Relaxed structures: I4/mmm In(101) on I4/mcm CuAl2(101)

7 cells of In(101) on 3 of CuAl2(101), with [10-1] along [010]; the film is strained by +3.9% and −0.6% in the plane and −2.5% along its normal. The learned potential PET-MAD placed the film on the substrate, for up to three pairs of terminations. DFT then relaxed up to 6 Å on each side of the interface, with the rest of the substrate held and the rest of the film rigid, and the same atoms of each slab alone.

The interface (Al42Cu21In35), relaxed in r2SCAN+rVV10:
98
Lattice="-3.6867 4.721 0 -7.2248 -9.442 0 0 0 38.4" pbc="T T F"
Al -9.953 -5.69 7.146
Al -5.087 -5.69 7.146
Al -3.908 -0.969 7.146
Cu -9.138 -3.355 7.341
Cu -4.272 -3.355 7.341
Cu -3.093 1.366 7.341
Al -7.863 -7.466 7.717
Al -6.683 -2.745 7.717
Al -5.504 1.976 7.717
Al -7.939 -4.984 8.906
Al -6.759 -0.263 8.906
Al -1.893 -0.263 8.906
Cu -10.396 -4.357 9.262
Cu -5.53 -4.357 9.262
Cu -4.351 0.364 9.262
Al -5.524 -6.88 9.62
Al -4.344 -2.159 9.62
Al -3.165 2.562 9.62
Al -8.013 -7.489 10.773
Al -6.834 -2.768 10.773
Al -5.655 1.953 10.773
Cu -6.757 -5.285 11.136
Cu -5.578 -0.564 11.136
Cu -0.712 -0.564 11.136
Al -9.186 -4.609 11.46
Al -4.32 -4.609 11.46
Al -3.141 0.112 11.46
Al -5.53 -6.909 12.645
Al -4.351 -2.188 12.645
Al -3.171 2.533 12.645
Cu -7.963 -6.218 12.985
Cu -6.784 -1.498 12.985
Cu -1.918 -1.498 12.985
Al -6.703 -4.025 13.325
Al -5.524 0.696 13.325
Al -0.658 0.696 13.325
Al -9.227 -4.622 14.508
Al -4.358 -4.618 14.495
Al -3.18 0.113 14.505
Cu -7.973 -2.43 14.844
Cu -3.096 -2.415 14.847
Cu -1.923 2.297 14.856
Al -6.72 -6.47 15.204
Al -5.542 -1.735 15.188
Al -4.362 3.006 15.212
Al -6.702 -4.063 16.359
Al -5.541 0.669 16.39
Al -0.67 0.695 16.434
Cu -9.168 -3.37 16.719
Cu -4.296 -3.358 16.689
Cu -3.134 1.381 16.723
Al -3.019 -1.1 17.049
Al -9.093 -5.85 17.09
Al -7.927 -1.144 17.05
Al -5.54 -1.751 18.145
Al -6.731 -6.449 18.217
Al -4.381 3.001 18.231
Cu -5.467 -4.303 18.638
Cu -10.381 -4.284 18.723
Cu -4.385 0.446 18.652
Al -7.85 -3.505 18.796
Al -3.052 -3.284 18.824
Al -1.925 1.27 18.867
In -7.302 -0.889 20.405
In -8.911 -5.89 20.562
In -3.92 -1.357 20.728
In -5.999 -7.414 20.967
In -0.979 -0.115 21.102
In -4.732 1.594 21.054
In -6.283 -3.978 21.178
In -5.576 -1.98 23.456
In -7.675 -7.487 23.579
In -4.971 -5.595 23.556
In -8.271 -4.229 23.589
In -3.024 -0.09 23.565
In -6.338 1.249 23.61
In -3.503 3.184 23.605
In -7.132 -5.563 26.196
In -10.271 -4.214 26.196
In -4.541 -3.54 26.196
In -7.68 -2.191 26.196
In -1.95 -1.516 26.196
In -5.089 -0.168 26.196
In -2.498 1.856 26.196
In -5.929 -7.111 28.756
In -9.068 -5.762 28.756
In -6.477 -3.739 28.756
In -3.886 -1.716 28.756
In -7.024 -0.367 28.756
In -1.295 0.307 28.756
In -4.434 1.656 28.756
In -7.865 -7.293 31.409
In -5.274 -5.27 31.409
In -8.413 -3.921 31.409
In -2.683 -3.247 31.409
In -5.822 -1.898 31.409
In -3.231 0.125 31.409
In -3.779 3.497 31.409

The strained slab of I4/mmm In(101) alone (In35), relaxed in r2SCAN+rVV10:
35
Lattice="-3.6867 4.721 0 -7.2248 -9.442 0 0 0 24" pbc="T T F"
In -5.723 -7.346 6.765
In -8.856 -5.997 6.768
In -6.263 -3.979 6.766
In -3.67 -1.96 6.767
In -6.807 -0.609 6.765
In -1.087 0.068 6.768
In -4.216 1.415 6.768
In -7.684 -7.505 9.46
In -5.096 -5.48 9.459
In -8.233 -4.129 9.46
In -5.642 -2.107 9.459
In -3.05 -0.087 9.462
In -6.191 1.262 9.46
In -3.598 3.286 9.46
In -7.077 -5.611 11.998
In -10.216 -4.263 11.998
In -4.487 -3.588 11.998
In -7.625 -2.239 11.998
In -1.896 -1.565 11.998
In -5.034 -0.216 11.998
In -2.443 1.807 11.998
In -5.874 -7.16 14.557
In -9.013 -5.811 14.557
In -6.422 -3.787 14.557
In -3.831 -1.764 14.557
In -6.97 -0.415 14.557
In -1.24 0.259 14.557
In -4.379 1.608 14.557
In -7.811 -7.342 17.211
In -5.22 -5.319 17.211
In -8.359 -3.97 17.211
In -2.629 -3.295 17.211
In -5.768 -1.946 17.211
In -3.177 0.077 17.211
In -3.725 3.449 17.211
